Relaxed surfaces of NbNiB3 (Cmcm)

Miller indices refer to the conventional cell with roughly a = 3.2 Å, b = 17.9 Å, c = 3.0 Å. A slab's termination, or an adsorbate's site, needn't be the most stable one. Unless it was free, the lattice is the bulk crystal's, which may come from another functional.

A (010) slab (12 B, 4 Nb and 4 Ni atoms), relaxed in PBEsol:
20
Lattice="3.0478 0 0 0 3.198 0 0 0 31.078" pbc="T T F"
Ni 2.286 0 7.53
B 0.762 1.599 7.832
B 2.286 1.599 8.747
Nb 0.762 0 9.725
B 2.286 1.599 10.613
B 0.762 1.599 11.514
Nb 2.286 0 12.431
B 0.762 1.599 13.356
B 2.286 1.599 14.267
Ni 0.762 0 14.763
Ni 2.286 1.599 16.315
B 0.762 0 16.811
B 2.286 0 17.722
Nb 0.762 1.599 18.647
B 2.286 0 19.564
B 0.762 0 20.465
Nb 2.286 1.599 21.353
B 0.762 0 22.331
B 2.286 0 23.246
Ni 0.762 1.599 23.548
